Relaxed structures from a DFT study of interstitial H in amorphous InGaZnO4 of low density (5.24 g/cm³)

They can include metastable forms and reference structures, such as a clean host or a free molecule. Learned potentials proposed many of the starting structures, and made any amorphous part.

A periodic cell (Ga24HIn24O96Zn24, charge -1), relaxed in HSE06:
169
Lattice="13.4327 0 0 0 13.4327 0 0 0 13.4327" pbc="T T T"
O 3.061 0.265 0.136
O 1.785 2.827 0.373
H 10.925 3.273 0.366
Zn 7.205 3.86 0.487
Zn 7.194 12.371 0.476
Ga 3.47 2.024 0.616
In 5.695 7.011 0.59
O 13.228 5.121 0.824
O 9.859 8.352 0.909
In 1.476 9.952 0.886
In 9.629 6.341 0.992
O 12.792 9.648 0.962
Ga 8.406 9.372 1.286
In 4.206 12.586 1.471
Ga 0.971 3.945 1.614
In 13.02 7.161 1.599
O 3.261 10.672 1.574
O 8.28 5.083 1.669
O 7.143 8.107 1.674
Zn 2.93 6.603 1.754
Zn 11.493 3.889 1.977
O 4.284 1.342 2.093
O 7.021 2.746 2.088
O 1.483 7.882 2.13
O 6.455 13.047 2.152
O 11.202 6.009 2.42
O 4.662 7.302 2.402
O 2.217 4.924 2.482
O 13.151 2.991 2.561
O 8.492 10.574 2.635
Ga 6.012 1.412 2.674
Ga 12.522 10.077 2.74
O 5.586 10.26 2.909
Ga 5.921 8.456 3.037
O 0.853 10.61 3.048
O 10.133 3.197 3.126
O 12.341 8.27 3.322
Ga 3.81 10.513 3.346
In 8.159 3.941 3.393
O 3.503 12.373 3.538
O 11.3 11.075 3.604
In 6.967 11.64 3.63
Zn 1.479 8.789 3.827
Ga 10.959 7.152 3.912
O 0.06 0.198 3.975
O 9.317 7.949 3.952
Zn 1.459 12.263 4.003
Ga 0.067 2.048 4.117
Zn 2.186 4.614 4.346
In 9.629 10.04 4.351
O 5.971 1.17 4.477
O 3.376 9.225 4.55
Ga 10.34 2.241 4.637
O 7.035 5.178 4.568
Zn 11.915 12.662 4.586
O 1.669 2.739 4.661
O 6.308 8.125 4.778
Zn 7.874 6.899 4.895
O 10.381 0.421 5.036
Zn 4.449 13.306 5.001
O 8.568 2.66 5.125
O 8.388 11.529 5.183
O 12.064 2.603 5.273
O 3.897 5.449 5.307
O 5.721 11.881 5.337
O 0.855 8.838 5.601
O 11.378 6.762 5.654
In 4.625 7.412 5.655
Ga 7.081 1.843 5.776
O 1.092 5.554 5.754
O 2.032 11.751 5.819
Zn 5.86 4.804 6.038
In 13.324 7.168 6.095
Zn 2.087 1.904 6.327
O 10.313 9.567 6.256
O 12.326 11.861 6.387
O 3.751 0.766 6.537
In 2.488 9.855 6.525
Ga 7.133 12.019 6.458
Ga 9.611 0.314 6.684
O 7.753 0.385 6.727
O 5.991 2.964 6.748
O 8.447 6.75 6.691
Zn 10.067 7.722 6.918
O 0.522 1.025 7.008
In 2.717 5.226 7.017
O 3.404 8.108 7.15
Ga 11.026 10.91 7.216
In 0.678 12.372 7.22
In 12.368 2.282 7.317
O 3.046 3.267 7.42
O 5.479 6.244 7.399
Ga 4.526 2.211 7.536
O 10.186 1.869 7.595
O 10.061 12.384 7.854
O 12.91 7.625 8.149
O 7.139 11.363 8.098
O 1.081 10.239 8.198
O 3.961 11.07 8.193
Zn 3.64 13.017 8.167
In 7.364 7.015 8.374
O 12.827 3.957 8.477
O 2.01 6.004 8.715
O 11.458 10.048 8.808
O 9.451 7.919 8.869
Ga 13.142 9.281 8.946
O 1.792 12.751 8.945
O 4.425 1.19 9.045
In 4.191 7.549 9
O 6.051 8.461 9.031
Zn 5.71 10.372 8.963
In 13.343 5.884 9.141
Ga 9.335 2.107 9.226
Zn 8.452 12.133 9.176
O 12.307 1.506 9.354
Zn 11.084 13.305 9.618
O 7.617 2.389 9.658
In 2.532 10.775 9.727
Zn 0.452 0.425 9.831
O 8.043 5.749 9.936
Ga 10.053 9.338 9.859
O 9.249 0.337 10.003
Ga 12.052 3.3 10.07
O 12.583 12.405 10.248
O 11.632 5.441 10.289
O 3.276 8.96 10.318
O 9.139 10.826 10.422
O 10.292 3.042 10.515
O 5.357 4.015 10.455
Zn 7.26 4.114 10.499
Zn 2.372 5.281 10.475
In 9.838 6.459 10.595
O 0.034 9.484 10.746
O 6.031 11.142 10.743
In 4.47 2.222 10.815
O 3.9 6.48 10.799
O 2.61 3.457 11.027
O 0.714 6.16 11.108
O 3.25 12.132 11.212
O 10.436 8.327 11.318
In 7.754 1.146 11.438
O 5.729 0.666 11.511
O 1.213 0.944 11.533
O 13.05 3.457 11.64
Ga 5.044 12.411 11.576
Zn 0.596 7.975 11.835
In 12.708 11.153 11.812
Ga 1.249 2.713 12.003
Ga 3.574 7.986 11.991
In 4.591 4.891 12.173
Ga 9.211 11.35 12.181
In 12.459 5.435 12.3
Zn 6.175 10.04 12.312
Ga 2.006 12.931 12.329
O 8.042 2.992 12.37
Zn 9.895 3.518 12.471
O 10.212 5.526 12.575
O 5.242 8.478 12.626
O 8.465 12.993 12.631
O 10.897 10.908 12.705
O 2.072 8.641 12.825
O 4.561 2.893 12.916
O 0.92 11.613 12.943
O 6.398 5.385 13.046
O 12.514 7.411 13.036
Zn 11.203 8.929 13.061
O 7.936 10.415 13.239
O 5.407 11.848 13.321
O 3.671 6.348 13.379

A periodic cell (Ga24HIn24O96Zn24, charge -1), relaxed in r2SCAN:
169
Lattice="13.4327 0 0 0 13.4327 0 0 0 13.4327" pbc="T T T"
O 3.11 0.274 0.098
O 3.711 6.286 0.098
O 10.881 4.563 0.185
O 1.79 2.806 0.424
Zn 7.228 3.864 0.546
Zn 7.221 12.339 0.488
Ga 3.485 2.033 0.633
In 5.667 6.949 0.724
O 0.182 5.329 0.874
O 9.857 8.244 0.872
In 1.481 9.931 0.891
In 9.763 6.205 1.021
O 12.788 9.593 0.961
Ga 8.439 9.312 1.274
O 3.25 10.707 1.533
In 4.244 12.607 1.468
In 13.031 7.271 1.611
Ga 1.093 3.991 1.701
O 8.208 5.205 1.745
O 7.107 8.123 1.688
Zn 2.885 6.6 1.836
O 4.277 1.348 2.12
Zn 11.533 4.042 2.072
O 6.471 13.093 2.132
O 6.971 2.826 2.177
O 1.512 7.953 2.203
O 11.324 6.078 2.532
O 13.163 3.088 2.576
O 2.394 4.865 2.604
O 8.434 10.539 2.626
Ga 6.005 1.445 2.707
O 4.615 7.381 2.655
Ga 12.482 10.167 2.707
O 5.538 10.379 2.879
Ga 5.976 8.613 3.037
O 0.814 10.689 3.048
O 10.14 3.237 3.115
Ga 3.742 10.558 3.312
In 8.153 4.007 3.444
O 12.368 8.392 3.386
O 3.464 12.411 3.537
O 11.248 11.168 3.553
In 6.955 11.714 3.643
O 9.341 7.987 3.925
Zn 1.293 8.871 3.891
O 0.038 0.239 3.987
Ga 11.012 7.237 3.98
Zn 1.442 12.313 4.045
Ga 0.045 2.091 4.127
In 9.61 10.085 4.343
O 5.976 1.135 4.505
Zn 2.226 4.572 4.468
O 3.277 9.282 4.508
Ga 10.331 2.273 4.638
O 6.986 5.244 4.594
Zn 11.903 12.699 4.59
O 1.656 2.718 4.697
Zn 7.827 6.981 4.784
O 6.277 8.23 4.792
O 10.367 0.447 5.033
Zn 4.406 13.308 5.021
O 8.56 2.693 5.141
In 4.359 7.461 5.082
O 3.98 5.417 5.24
O 8.38 11.593 5.191
O 12.052 2.639 5.299
O 5.683 11.879 5.359
O 11.417 6.804 5.714
O 0.834 8.861 5.706
Ga 7.072 1.859 5.796
O 2.039 11.742 5.839
O 1.246 5.568 5.88
Zn 5.847 4.868 6.078
In 13.396 7.115 6.201
O 10.293 9.596 6.244
Zn 2.051 1.951 6.4
O 12.317 11.88 6.374
O 3.717 0.778 6.548
Ga 7.099 12.039 6.477
O 8.407 6.83 6.574
In 2.547 9.834 6.584
Ga 9.596 0.31 6.682
O 7.737 0.402 6.761
O 6.005 2.983 6.789
Zn 10.054 7.739 6.889
O 3.483 7.984 6.977
O 0.514 1.028 7.094
In 2.99 5.355 7.11
Ga 11.026 10.922 7.218
In 0.672 12.35 7.248
In 12.337 2.282 7.36
O 3.069 3.316 7.419
O 10.152 1.878 7.595
Ga 4.518 2.217 7.553
O 5.315 5.937 7.697
O 10.046 12.388 7.869
O 7.101 11.369 8.117
Zn 3.619 12.993 8.149
In 7.244 7.055 8.198
O 12.904 7.564 8.24
O 1.077 10.211 8.23
O 3.921 11.023 8.17
O 12.776 3.962 8.553
O 2.083 6.052 8.798
O 9.422 7.919 8.8
O 11.464 10.029 8.793
O 4.422 1.144 9.039
In 4.139 7.477 8.971
O 5.984 8.451 8.996
Ga 13.138 9.245 8.972
Zn 5.675 10.35 8.959
O 1.792 12.734 8.987
Ga 9.275 2.105 9.213
Zn 8.407 12.157 9.189
In 13.372 5.842 9.261
O 12.256 1.492 9.407
O 8.026 5.651 9.537
Zn 11.042 13.277 9.644
O 7.557 2.387 9.686
Zn 0.418 0.408 9.835
Zn 6.941 4.192 9.828
Ga 10.035 9.324 9.814
In 2.515 10.749 9.765
O 9.211 0.349 10.011
Ga 12.009 3.28 10.144
O 12.556 12.364 10.229
O 3.276 8.918 10.322
O 5.189 3.983 10.382
In 9.744 6.419 10.426
O 9.147 10.826 10.384
O 10.211 3.09 10.476
Zn 2.439 5.195 10.504
O 11.614 5.417 10.49
In 4.413 2.145 10.841
O 0.022 9.422 10.78
O 6.032 11.063 10.756
O 3.917 6.457 10.892
O 2.556 3.355 11.024
O 0.772 6.062 11.201
O 3.277 12.086 11.236
O 10.372 8.268 11.253
O 5.736 0.63 11.522
In 7.762 1.165 11.512
O 1.169 0.868 11.564
Ga 5.079 12.365 11.589
O 13.015 3.335 11.718
In 12.697 11.116 11.816
Zn 0.547 7.894 11.868
Ga 3.568 7.969 12.016
Ga 1.232 2.631 12.058
H 9.2 5.619 12.085
Zn 9.633 3.853 12.223
In 4.641 4.877 12.207
Ga 9.194 11.29 12.161
Ga 2.025 12.888 12.343
Zn 6.158 9.979 12.351
In 12.579 5.299 12.465
O 8.47 12.927 12.624
O 8.176 2.769 12.705
O 5.198 8.452 12.747
O 10.878 10.83 12.707
O 4.588 2.875 12.916
O 2.036 8.556 12.851
O 0.925 11.571 12.944
O 12.401 7.343 13.03
Zn 11.139 8.858 12.972
O 6.423 5.373 13.096
O 7.946 10.338 13.225
O 5.44 11.801 13.336

A periodic cell (Ga24HIn24O96Zn24, charge -1), relaxed in HSE06:
169
Lattice="13.4327 0 0 0 13.4327 0 0 0 13.4327" pbc="T T T"
O 3.112 0.221 0.149
O 10.916 4.463 0.156
O 1.81 2.767 0.424
Zn 7.195 3.844 0.513
Zn 7.211 12.293 0.522
Ga 3.503 1.982 0.637
In 5.699 6.939 0.575
O 0.18 5.301 0.837
In 9.72 6.198 0.862
O 12.829 9.64 0.927
In 1.523 9.913 0.905
O 9.863 8.258 0.957
Ga 8.412 9.288 1.304
In 4.236 12.55 1.504
In 13.031 7.223 1.608
O 3.278 10.648 1.614
Ga 1.089 3.965 1.666
O 8.238 5.145 1.675
Zn 2.903 6.579 1.731
O 7.084 8.098 1.666
O 4.294 1.312 2.123
Zn 11.52 4.051 2.091
O 6.971 2.782 2.151
O 1.507 7.908 2.169
O 6.453 13.031 2.176
O 4.635 7.271 2.368
O 2.43 4.837 2.505
O 11.263 6.06 2.453
O 13.163 3.088 2.558
O 8.474 10.56 2.607
Ga 6.019 1.403 2.707
Ga 12.523 10.132 2.698
O 5.551 10.253 2.942
Ga 5.863 8.441 3.013
O 10.124 3.185 3.074
O 0.849 10.635 3.059
O 12.347 8.353 3.321
In 8.151 3.984 3.385
Ga 3.783 10.509 3.403
O 11.297 11.144 3.546
In 6.955 11.606 3.639
O 3.489 12.37 3.565
Ga 10.974 7.218 3.903
O 9.33 8.007 3.945
Zn 1.416 8.804 3.872
O 0.057 0.247 3.955
Zn 1.448 12.292 4.007
Ga 0.056 2.101 4.109
In 9.648 10.087 4.319
Zn 2.268 4.619 4.364
O 5.964 1.182 4.513
Ga 10.326 2.266 4.612
O 1.669 2.76 4.648
O 7.034 5.202 4.588
O 3.349 9.218 4.607
Zn 11.912 12.71 4.557
Zn 7.867 6.941 4.829
O 6.264 8.123 4.759
O 10.379 0.454 5.048
Zn 4.446 13.316 5.012
O 8.568 2.699 5.123
O 8.392 11.556 5.174
O 12.044 2.643 5.268
O 5.717 11.889 5.348
O 3.897 5.454 5.386
O 11.394 6.8 5.643
O 1.086 5.562 5.702
In 4.592 7.436 5.676
O 0.824 8.832 5.657
Ga 7.083 1.882 5.786
O 2.009 11.744 5.828
Zn 5.843 4.834 6.045
In 13.328 7.143 6.172
O 10.338 9.624 6.228
Zn 2.076 1.936 6.316
O 12.324 11.925 6.367
Ga 7.14 12.06 6.448
O 3.724 0.779 6.537
O 8.49 6.841 6.609
In 2.454 9.846 6.57
Ga 9.614 0.342 6.698
O 7.758 0.421 6.736
O 5.993 2.989 6.788
Zn 10.111 7.779 6.883
O 0.5 1.074 6.984
In 2.636 5.253 7.052
O 3.349 8.058 7.2
Ga 11.041 10.957 7.196
In 0.671 12.427 7.203
In 12.326 2.294 7.323
O 3.031 3.291 7.422
O 5.515 6.304 7.406
Ga 4.502 2.226 7.535
O 10.161 1.896 7.626
O 10.063 12.412 7.872
O 7.12 11.406 8.09
In 7.383 7.149 8.247
O 12.791 7.613 8.206
O 1.068 10.209 8.244
O 3.927 11.068 8.189
Zn 3.606 13.017 8.163
O 12.622 3.956 8.568
O 1.734 5.907 8.698
O 9.442 7.99 8.843
O 11.48 10.115 8.792
O 4.403 1.179 9.03
In 4.258 7.593 9.024
O 6.081 8.539 9.007
Ga 13.12 9.269 8.989
Zn 5.689 10.433 8.959
O 1.753 12.736 8.952
Zn 8.406 12.154 9.197
O 12.305 1.413 9.343
Ga 9.317 2.081 9.261
In 13.111 5.878 9.271
O 8.01 5.783 9.72
In 2.519 10.755 9.745
Zn 11.044 13.215 9.665
O 7.627 2.433 9.751
Ga 10.072 9.407 9.82
Zn 0.422 0.345 9.915
O 9.206 0.333 10.024
Zn 7.054 4.229 10.025
Ga 12.068 3.126 10.143
O 3.298 8.961 10.345
O 5.244 3.983 10.36
Zn 2.286 5.29 10.424
O 9.173 10.88 10.421
O 12.53 12.41 10.44
O 10.311 2.93 10.586
O 11.469 5.462 10.563
In 9.702 6.566 10.601
O 3.847 6.451 10.738
In 4.453 2.16 10.819
O 13.417 9.451 10.796
O 6.054 11.107 10.761
O 2.628 3.507 11.09
O 0.645 6.124 11.154
O 3.27 12.101 11.211
O 10.444 8.4 11.272
O 5.733 0.617 11.483
O 1.312 0.925 11.53
In 7.746 1.113 11.514
Ga 5.063 12.361 11.608
O 13.082 3.345 11.672
Zn 0.484 7.927 11.9
In 12.701 11.089 11.948
Ga 1.312 2.678 12.05
Ga 3.536 7.928 12.001
In 4.515 4.834 12.131
Ga 9.199 11.297 12.21
Zn 6.179 9.967 12.314
Zn 9.858 3.413 12.426
In 12.552 5.298 12.448
H 9.19 6.135 12.405
Ga 2.044 12.894 12.353
O 5.226 8.41 12.606
O 8.177 2.701 12.715
O 8.454 12.924 12.664
O 2.017 8.582 12.824
O 10.865 10.872 12.798
O 4.566 2.828 12.887
O 6.325 5.286 13.019
O 0.961 11.59 12.985
O 12.357 7.328 13.072
Zn 11.116 8.888 13.064
O 7.938 10.321 13.236
O 3.64 6.322 13.336
O 5.422 11.794 13.346
